Relaxed surfaces of Ba3SrTa2O9 (P63/mmc)

Miller indices refer to the conventional cell with roughly a = 6.1 Å, c = 16.0 Å. A slab's termination, or an adsorbate's site, needn't be the most stable one. Unless it was free, the lattice is the bulk crystal's, which may come from another functional.

A (10-10) slab (12 Ba, 36 O, 4 Sr and 8 Ta atoms), relaxed in r2SCAN with the first 24 atoms held:
60
Lattice="6.0245 0 0 0 15.8551 0 0 0 27.974" pbc="T T F"
O 1.449 9.547 12.281
O 4.576 9.547 12.281
O 1.449 14.236 12.281
O 4.576 14.236 12.281
Ba 0 1.962 13.117
Ba 0 5.966 13.117
Ta 0 10.407 13.117
Ta 0 13.375 13.117
O 3.012 1.619 13.184
O 3.012 6.308 13.184
O 1.345 11.891 13.894
O 4.68 11.891 13.894
O 1.667 3.964 14.08
O 4.357 3.964 14.08
O 0 9.547 14.79
O 0 14.236 14.79
Ta 3.012 2.48 14.857
Ta 3.012 5.448 14.857
Ba 3.012 9.889 14.857
Ba 3.012 13.893 14.857
O 1.564 1.619 15.693
O 4.461 1.619 15.693
O 1.564 6.308 15.693
O 4.461 6.308 15.693
O 0 1.631 7.932
O 0 6.297 7.932
Ba 3.012 2.001 8.186
Ba 3.012 5.927 8.186
O 1.401 3.964 8.894
O 4.623 3.964 8.894
Ta 0 2.465 9.563
Ta 0 5.462 9.563
O 1.498 1.609 10.384
O 4.526 1.609 10.384
O 1.498 6.318 10.384
O 4.526 6.318 10.384
O 0 3.964 11.195
Sr 3.012 0.019 11.445
Ba 3.012 3.964 11.434
Sr 3.012 7.909 11.445
O 0 11.891 11.719
Ba 3.012 11.891 11.708
Ba 0 3.964 16.266
O 3.012 3.964 16.255
Sr 0 7.946 16.529
Ba 0 11.891 16.54
Sr 0 15.836 16.529
O 3.012 11.891 16.779
O 1.514 9.537 17.59
O 4.511 9.537 17.59
O 1.514 14.246 17.59
O 4.511 14.246 17.59
Ta 3.012 10.393 18.411
Ta 3.012 13.39 18.411
O 1.611 11.891 19.08
O 4.413 11.891 19.08
Ba 0 9.929 19.788
Ba 0 13.854 19.788
O 3.012 9.558 20.042
O 3.012 14.225 20.042

A (10-11) slab (18 Ba, 54 O, 6 Sr and 12 Ta atoms), relaxed in r2SCAN with the first 35 atoms held:
90
Lattice="6.0245 0 0 3.0123 16.6915 0 0 0 31.1812" pbc="T T F"
O 6.025 16.035 12.856
Ba 3.012 16.381 12.9
Sr 3.012 5.899 13.113
Ba 6.025 12.11 13.325
O 3.012 12.456 13.369
Ba 6.025 3.492 14.151
O 3.012 3.797 14.322
O 1.667 1.29 14.44
O 4.357 1.29 14.44
Ba 3.012 9.665 14.352
O 1.449 7.156 14.476
O 4.576 7.156 14.476
O 6.025 9.606 14.529
Ta 6.025 16.329 14.714
O 4.576 15.25 15.239
O 7.473 15.25 15.239
Ta 6.025 7.711 15.54
Ta 3.012 2.457 15.641
Sr 3.012 13.43 15.591
O 4.576 11.609 15.942
O 7.473 11.609 15.942
Ta 6.025 10.531 16.467
O 3.012 0.562 16.653
O 1.564 3.012 16.705
O 4.461 3.012 16.705
O 4.68 8.878 16.741
O 7.369 8.878 16.741
Ba 6.025 0.503 16.83
O 6.025 6.371 16.86
Ba 3.012 6.676 17.03
O 3.012 14.404 17.812
Ba 6.025 14.75 17.856
Sr 6.025 4.269 18.069
Ba 3.012 10.479 18.281
O 6.025 10.825 18.325
O 6.025 1.201 7.911
Ba 3.012 1.624 8.255
O 1.346 3.051 9.642
O 4.679 3.051 9.642
Ba 3.012 6.242 9.595
O 4.471 8.697 9.639
O 7.578 8.697 9.639
Ta 6.025 1.381 9.738
O 6.025 5.813 9.651
Ba 6.025 10.964 9.695
O 3.012 11.236 9.711
O 1.513 0.305 10.191
O 4.512 0.305 10.191
Ta 6.025 4.256 10.634
Ta 3.012 9.415 10.578
Sr 6.025 15.129 10.631
O 4.538 13.276 11.107
O 7.511 13.276 11.107
Ta 3.012 12.25 11.469
O 6.025 2.153 11.816
Ba 3.012 2.315 11.838
O 3.012 7.878 11.808
Ba 6.025 7.944 11.77
O 4.37 10.497 11.849
O 7.679 10.497 11.849
O 1.4 4.713 11.864
O 4.624 4.713 11.864
Ba 3.012 1.946 18.969
Ba 6.025 8.034 19.158
O 1.566 5.437 19.512
O 4.458 5.437 19.512
O 4.353 16.472 19.457
O 7.696 16.472 19.457
O 3.012 7.897 19.554
O 6.025 2.39 19.681
Ta 3.012 14.686 19.701
O 4.546 13.673 20.115
O 7.503 13.673 20.115
Sr 6.025 11.761 20.471
Ta 3.012 6.066 20.579
Ta 6.025 0.819 20.787
O 4.511 9.905 21.038
O 7.538 9.905 21.038
Ba 6.025 15.66 21.436
Ba 6.025 4.803 21.475
Ta 3.012 8.85 21.548
O 3.012 15.628 21.529
O 1.632 7.151 21.707
O 4.392 7.151 21.707
O 3.012 4.569 21.831
O 1.49 1.342 21.879
O 4.535 1.342 21.879
Sr 3.012 2.585 22.984
Ba 6.025 8.712 22.964
O 3.012 9.082 23.362

A (0001) slab (12 Ba, 36 O, 4 Sr and 8 Ta atoms), relaxed in r2SCAN with the first 22 atoms held:
60
Lattice="6.0245 0 0 0 10.4348 0 0 0 31.6551" pbc="T T F"
Ta 3.012 1.739 13.348
Ta 0 6.957 13.348
Ba 0 3.478 13.866
Ba 3.012 8.696 13.866
O 1.564 0.903 14.208
O 4.461 0.903 14.208
O 3.012 3.412 14.208
O 1.449 6.12 14.208
O 4.576 6.12 14.208
O 0 8.629 14.208
Sr 0 0 15.828
Sr 3.012 5.217 15.828
O 0 1.806 17.447
O 1.449 4.315 17.447
O 4.576 4.315 17.447
O 3.012 7.023 17.447
O 1.564 9.532 17.447
O 4.461 9.532 17.447
Ba 3.012 1.739 17.789
Ba 0 6.957 17.789
Ta 0 3.478 18.307
Ta 3.012 8.696 18.307
Sr 0 0.013 8.107
O 1.566 0.909 9.421
O 4.458 0.909 9.421
O 0 8.655 9.439
O 3.012 3.419 9.58
O 1.451 6.123 9.593
O 4.574 6.123 9.593
Ba 0 3.648 9.883
Ba 3.012 8.539 10.005
Ta 3.012 1.764 10.357
Ta 0 6.961 10.363
Ba 3.012 5.199 11.743
O 1.662 2.481 11.845
O 4.363 2.481 11.845
Ba 0 0.009 11.939
O 3.012 0.179 11.853
O 0 5.419 11.875
O 1.337 7.778 11.878
O 4.688 7.778 11.878
Ba 3.012 5.208 19.716
O 1.351 2.737 19.81
O 4.674 2.737 19.81
O 0 5.039 19.802
O 1.675 7.874 19.777
O 4.349 7.874 19.777
O 3.012 10.233 19.781
Ba 0 0.018 19.912
Ta 0 3.453 21.298
Ta 3.012 8.692 21.292
Ba 0 7.113 21.65
Ba 3.012 1.569 21.773
O 0 1.799 22.075
O 1.562 9.53 22.062
O 4.463 9.53 22.062
O 1.446 4.308 22.234
O 4.579 4.308 22.234
O 3.012 6.997 22.216
Sr 3.012 5.205 23.548

A (10-13) slab (18 Ba, 54 O, 6 Sr and 12 Ta atoms), relaxed in r2SCAN with the first 33 atoms held:
90
Lattice="6.0245 0 0 3.0123 22.2795 0 0 0 26.7982" pbc="T T F"
O 3.012 4.397 11.466
Ba 3.012 21.638 11.472
Sr 3.012 1.976 11.613
Ba 6.025 4.594 11.754
O 6.025 21.835 11.76
O 3.012 14.833 12.179
Ta 6.025 20.047 12.346
Ba 6.025 15.123 12.372
O 6.025 17.9 12.409
O 1.667 6.695 12.475
O 4.357 6.695 12.475
Ba 3.012 17.769 12.541
Ta 3.012 8.297 12.965
O 1.564 9.496 12.974
O 4.461 9.496 12.974
O 1.449 2.494 13.393
O 4.576 2.494 13.393
Sr 6.025 11.283 13.469
O 4.576 20.072 13.546
O 7.473 20.072 13.546
O 4.461 13.07 13.965
O 7.588 13.07 13.965
Ta 3.012 14.27 13.974
Ba 3.012 4.797 14.398
O 6.025 4.666 14.53
O 4.357 15.871 14.464
O 7.692 15.871 14.464
Ta 6.025 2.519 14.593
Ba 6.025 7.443 14.566
O 3.012 7.734 14.76
O 6.025 0.732 15.179
Ba 6.025 17.972 15.185
Sr 3.012 20.59 15.326
O 6.025 2.811 7.637
O 3.012 21.764 8.023
Sr 6.025 5.132 8.118
Ba 3.012 9.422 8.516
O 6.025 18.805 8.459
Ta 6.025 1.251 8.654
Ba 3.012 18.754 8.753
Ba 6.025 21.365 9.04
O 4.582 13.222 9.104
O 7.467 13.222 9.104
O 1.515 6.022 9.621
O 4.51 6.022 9.621
Ta 6.025 12.158 9.637
O 4.711 10.546 9.651
O 7.338 10.546 9.651
Sr 3.012 14.887 9.657
O 1.425 1.217 9.819
O 4.599 1.217 9.819
O 4.515 16.907 10.02
O 7.534 16.907 10.02
Ta 6.025 18 10.167
O 4.662 19.654 10.696
O 7.387 19.654 10.696
Ta 3.012 6.181 10.813
O 3.012 8.205 10.797
Ba 6.025 8.539 10.88
Ba 3.012 11.734 11.42
O 6.025 12.533 11.436
Ba 3.012 0.935 15.319
O 3.012 18.171 15.405
O 6.025 11.222 15.754
O 3.012 14.231 16.039
O 1.352 2.998 16.142
O 4.673 2.998 16.142
Ta 3.012 16.372 16.125
Ba 3.012 11.381 16.17
Ba 6.025 14.178 16.238
Ta 6.025 4.64 16.722
O 1.489 5.781 16.756
O 4.536 5.781 16.756
O 4.564 21.427 17.069
O 7.485 21.427 17.069
Sr 3.012 7.847 17.291
O 4.468 16.243 17.251
O 7.581 16.243 17.251
O 1.422 9.565 17.525
O 4.603 9.565 17.525
Ta 6.025 10.87 17.553
Ba 6.025 1.206 17.891
O 4.681 12.314 17.986
O 7.368 12.314 17.986
Ba 3.012 3.827 18.168
Ta 6.025 21.638 18.23
O 3.012 1.261 18.429
O 6.025 3.878 18.427
Ba 3.012 14.078 18.672
O 6.025 20.745 19.752

A (10-12) slab (18 Ba, 54 O, 6 Sr and 12 Ta atoms), relaxed in r2SCAN with the first 44 atoms held:
90
Lattice="6.0245 0 0 0 18.9808 0 0 0 29.944" pbc="T T F"
Ta 3.012 18.751 12.156
O 1.449 4.61 12.258
O 4.576 4.61 12.258
Ba 0 9.693 12.441
O 3.012 10.016 12.573
O 3.012 16.658 12.637
Ba 3.012 7.065 12.793
Ba 0 16.555 12.793
O 0 6.962 12.948
O 0 13.604 13.012
Ba 3.012 13.927 13.145
O 1.564 0.029 13.328
O 4.461 0.029 13.328
Ta 0 4.869 13.43
O 0 3.231 14.354
Ba 3.012 3.48 14.598
O 1.449 8.527 14.836
O 4.576 8.527 14.836
O 1.345 5.682 14.894
O 4.68 5.682 14.894
Ta 0 13.403 14.883
Sr 0 0.885 14.972
Sr 3.012 10.376 14.972
O 1.345 15.07 15.05
O 4.68 15.07 15.05
Ta 0 7.348 15.061
O 1.449 12.225 15.108
O 4.576 12.225 15.108
Ba 3.012 17.271 15.346
O 0 17.521 15.59
Ta 0 15.883 16.514
O 1.564 1.742 16.616
O 4.461 1.742 16.616
Ba 3.012 6.825 16.799
O 0 7.147 16.932
O 0 13.789 16.996
Ba 0 4.197 17.151
Ba 3.012 13.687 17.151
O 3.012 4.094 17.307
O 3.012 10.736 17.371
Ba 0 11.059 17.503
O 1.449 16.141 17.686
O 4.576 16.141 17.686
Ta 3.012 2.001 17.788
O 1.465 7.424 8.092
O 4.559 7.424 8.092
Ba 0 9.58 8.554
O 3.012 16.646 8.616
O 3.012 9.756 8.735
Ta 3.012 7.762 9.042
Ba 0 16.767 9.013
O 3.012 6.126 10.134
Ba 0 6.527 10.168
Ta 3.012 16.349 10.417
O 1.632 8.572 10.632
O 4.393 8.572 10.632
O 1.51 11.428 10.594
O 4.514 11.428 10.594
O 1.499 15.227 10.606
O 4.526 15.227 10.606
Sr 3.012 3.927 10.689
Ta 3.012 10.286 10.691
Sr 0 13.209 10.65
O 1.615 18.018 10.756
O 4.409 18.018 10.756
Ba 0 1.077 11.411
O 3.012 1.52 11.371
Ba 0 0.693 18.533
O 3.012 0.251 18.573
O 1.615 2.734 19.188
O 4.409 2.734 19.188
O 1.499 5.524 19.338
O 4.526 5.524 19.338
Sr 0 7.543 19.294
Ta 3.012 10.466 19.253
O 1.632 12.179 19.312
O 4.393 12.179 19.312
Sr 3.012 16.825 19.255
O 1.51 9.324 19.35
O 4.514 9.324 19.35
Ta 3.012 4.403 19.527
Ba 0 14.224 19.776
O 3.012 14.626 19.81
Ba 0 3.984 20.931
Ta 3.012 12.99 20.902
O 3.012 10.995 21.209
O 3.012 4.106 21.328
Ba 0 11.172 21.39
O 1.465 13.328 21.852
O 4.559 13.328 21.852

A (20-23) slab (30 Ba, 90 O, 10 Sr and 20 Ta atoms), relaxed in r2SCAN with the first 77 atoms held:
150
Lattice="6.0245 0 0 3.0123 35.3629 0 0 0 29.8422" pbc="T T F"
Ta 3.012 17.211 12.12
O 1.449 3.747 12.225
O 4.576 3.747 12.225
O 3.012 21.384 12.315
O 1.564 16.069 12.489
O 4.461 16.069 12.489
Ba 6.025 29.755 12.493
Sr 6.025 14.217 12.582
O 3.012 30.091 12.585
O 6.025 33.707 12.579
O 1.564 12.366 12.675
O 4.461 12.366 12.675
Ba 3.012 34.043 12.67
O 3.012 7.051 12.849
O 4.576 24.688 12.939
O 7.473 24.688 12.939
Ta 3.012 11.224 13.044
Ba 6.025 7.328 13.06
O 1.667 9.55 13.083
O 4.357 9.55 13.083
Ba 3.012 27.19 13.167
O 6.025 27.107 13.334
Ta 3.012 19.872 13.434
Sr 3.012 4.799 13.751
Ta 6.025 25.089 14.069
O 3.012 17.854 14.169
Ba 6.025 17.772 14.336
O 1.667 0.049 14.42
O 4.357 0.049 14.42
Ba 6.025 2.27 14.443
Ta 6.025 33.738 14.459
O 4.461 20.274 14.564
O 7.588 20.274 14.564
O 3.012 2.548 14.654
Ba 6.025 10.919 14.832
O 4.576 32.596 14.828
O 7.473 32.596 14.828
O 3.012 11.255 14.924
O 6.025 14.87 14.918
Sr 3.012 30.744 14.921
Ba 3.012 15.207 15.01
O 4.576 28.892 15.014
O 7.473 28.892 15.014
O 6.025 23.578 15.188
O 1.449 5.852 15.278
O 4.576 5.852 15.278
Ba 3.012 23.855 15.4
O 4.68 26.076 15.422
O 7.369 26.076 15.422
Ta 6.025 27.751 15.383
Ba 3.012 8.354 15.506
O 6.025 8.271 15.673
Ta 3.012 1.036 15.773
Sr 6.025 21.326 16.091
Ta 6.025 6.253 16.409
O 6.025 34.381 16.508
Ba 3.012 34.299 16.676
Ta 6.025 14.902 16.798
O 4.68 16.576 16.759
O 7.369 16.576 16.759
Ba 3.012 18.797 16.782
O 1.564 1.437 16.904
O 4.461 1.437 16.904
O 6.025 19.075 16.993
O 1.449 13.76 17.168
O 4.576 13.76 17.168
Ba 3.012 27.445 17.172
Sr 3.012 11.908 17.26
O 6.025 27.782 17.264
O 3.012 31.397 17.257
Ba 6.025 31.734 17.349
O 1.449 10.056 17.353
O 4.576 10.056 17.353
O 6.025 4.741 17.528
O 4.461 22.379 17.617
O 7.588 22.379 17.617
Ta 6.025 8.915 17.722
O 6.025 0.758 7.879
Ba 3.012 1.139 8.292
O 4.562 26.948 8.462
O 7.487 26.948 8.462
Ba 6.025 29.223 8.681
O 3.012 29.331 8.81
Ta 3.012 27.41 9.353
Ta 6.025 0.724 9.713
O 1.347 2.376 9.836
O 4.677 2.376 9.836
O 4.523 34.97 10.046
O 7.526 34.97 10.046
O 6.025 5.041 10.114
Ba 3.012 5.392 10.344
O 3.012 17.258 10.286
Sr 6.025 33.08 10.277
O 4.539 31.182 10.421
O 7.511 31.182 10.421
Ba 6.025 17.478 10.613
O 3.012 25.893 10.635
Ba 6.025 26.33 10.586
O 1.524 7.997 10.684
O 4.5 7.997 10.684
Ta 3.012 30.12 10.683
O 4.382 28.374 10.855
O 7.667 28.374 10.855
Ta 6.025 3.44 10.992
Ba 6.025 10.219 10.951
O 3.012 10.495 11.081
Sr 3.012 23.829 11.445
Ta 3.012 8.581 11.626
O 6.025 1.257 11.893
Ba 3.012 1.346 11.97
O 4.44 18.899 12.178
O 7.609 18.899 12.178
Ba 6.025 21.051 12.502
Ba 3.012 5.028 17.255
O 1.419 7.231 17.689
O 4.605 7.231 17.689
Ba 6.025 25.012 17.759
O 3.012 24.752 18.06
Ta 6.025 17.561 18.195
Sr 6.025 2.318 18.348
Ba 3.012 15.522 18.651
O 6.025 15.669 18.769
Ta 3.012 22.815 18.775
O 4.392 33.06 19.022
O 7.657 33.06 19.022
O 6.025 0.207 19.22
Ba 3.012 8.568 19.201
O 4.507 18.07 19.228
O 7.543 18.07 19.228
Ta 3.012 31.371 19.158
Ba 6.025 35.165 19.174
O 4.504 30.224 19.392
O 7.545 30.224 19.392
O 6.025 8.906 19.568
Ba 6.025 21.647 19.645
Sr 6.025 28.503 19.569
O 3.012 21.137 19.777
O 4.526 26.461 19.846
O 7.523 26.461 19.846
O 4.399 23.673 20.088
O 7.65 23.673 20.088
Ta 3.012 25.392 20.205
Ta 3.012 34.077 20.492
Sr 3.012 19.044 20.657
O 3.012 32.123 21.043
Ba 6.025 32.358 21.201
O 4.557 34.519 21.402
O 7.492 34.519 21.402
Ba 6.025 25.161 21.619
O 3.012 25.339 22.028

A (20-21) slab (24 Ba, 72 O, 8 Sr and 16 Ta atoms), relaxed in r2SCAN with the first 63 atoms held:
120
Lattice="6.0245 0 0 3.0123 32.1366 0 0 0 29.7495" pbc="T T F"
Sr 3.012 6.975 12.301
Ta 6.025 17.527 12.274
Ta 3.012 28.56 12.327
Ta 6.025 20.456 12.756
Ba 3.012 10.887 12.944
O 4.357 26.97 12.852
O 7.692 26.97 12.852
Ba 6.025 0.806 13.048
O 4.576 16.542 12.96
O 7.473 16.542 12.96
O 3.012 0.458 13.058
O 6.025 10.856 13.128
O 3.012 24.511 13.356
O 1.449 8.427 13.454
O 4.576 8.427 13.454
Ba 6.025 24.838 13.477
Sr 3.012 14.798 13.588
Ba 6.025 4.757 13.698
O 4.576 21.169 13.721
O 7.473 21.169 13.721
O 3.012 5.084 13.819
O 6.025 18.739 14.047
Ba 6.025 28.789 14.127
O 3.012 29.138 14.117
O 1.449 13.053 14.216
O 4.576 13.053 14.216
Ba 3.012 18.709 14.231
O 1.667 2.625 14.323
O 4.357 2.625 14.323
Ta 6.025 9.14 14.419
Ta 3.012 1.035 14.848
Ta 6.025 12.068 14.901
Sr 3.012 22.62 14.875
Ta 3.012 3.964 15.33
O 1.345 10.478 15.426
O 4.68 10.478 15.426
O 1.564 0.05 15.534
O 4.461 0.05 15.534
Ba 3.012 26.531 15.518
O 3.012 16.103 15.632
Ba 6.025 16.451 15.622
O 6.025 26.501 15.702
O 6.025 8.019 15.93
O 4.576 24.072 16.029
O 7.473 24.072 16.029
Ba 3.012 8.346 16.051
Sr 3.012 30.442 16.162
O 1.564 4.677 16.295
O 4.461 4.677 16.295
Ba 6.025 20.402 16.272
O 3.012 20.729 16.394
O 3.012 2.247 16.622
Ba 3.012 12.297 16.701
O 6.025 12.646 16.691
Ba 6.025 2.217 16.805
O 4.576 28.698 16.79
O 7.473 28.698 16.79
O 4.357 18.27 16.897
O 7.692 18.27 16.897
Ta 6.025 24.785 16.993
Sr 6.025 6.128 17.449
Ta 3.012 16.68 17.422
Ta 6.025 27.713 17.475
O 6.025 1.294 7.9
Ba 3.012 1.611 8.206
O 6.025 5.903 8.607
Ba 3.012 5.486 8.79
O 1.402 3.456 9.209
O 4.622 3.456 9.209
Ta 6.025 1.873 9.637
Ta 6.025 4.838 10.099
O 1.496 0.903 10.323
O 4.529 0.903 10.323
O 6.025 16.988 10.511
Ba 6.025 27.026 10.638
Ba 3.012 17.599 10.714
O 3.012 27.313 10.663
O 1.499 5.571 11.033
O 4.525 5.571 11.033
O 4.507 24.795 11.017
O 7.542 24.795 11.017
Sr 6.025 31.252 11.089
O 6.025 21.668 11.366
O 6.025 3.117 11.481
Ba 3.012 22.104 11.453
Ba 3.012 3.041 11.711
Ta 3.012 25.621 11.737
O 4.533 29.545 11.796
O 7.516 29.545 11.796
O 4.637 19.11 11.879
O 7.412 19.11 11.879
Ta 3.012 19.612 17.947
Ba 6.025 10.037 18.006
O 4.615 26.049 17.959
O 7.434 26.049 17.959
O 1.485 15.762 18.067
O 4.54 15.762 18.067
Ba 3.012 23.878 18.129
O 3.012 10.021 18.314
O 6.025 23.543 18.491
Sr 6.025 13.919 18.639
O 1.509 7.564 18.737
O 4.515 7.564 18.737
O 4.502 20.437 18.85
O 7.547 20.437 18.85
Ba 3.012 27.86 18.947
Ba 6.025 17.8 18.99
O 3.012 17.976 19.093
O 6.025 28.204 19.256
O 1.52 12.236 19.471
O 4.505 12.236 19.471
Ta 3.012 8.286 19.666
Sr 6.025 21.72 19.864
Ta 3.012 11.246 20.145
O 1.611 9.668 20.575
O 4.414 9.668 20.575
Ba 6.025 7.629 20.956
O 3.012 7.217 21.159
Ba 6.025 11.48 21.559
O 3.012 11.821 21.89
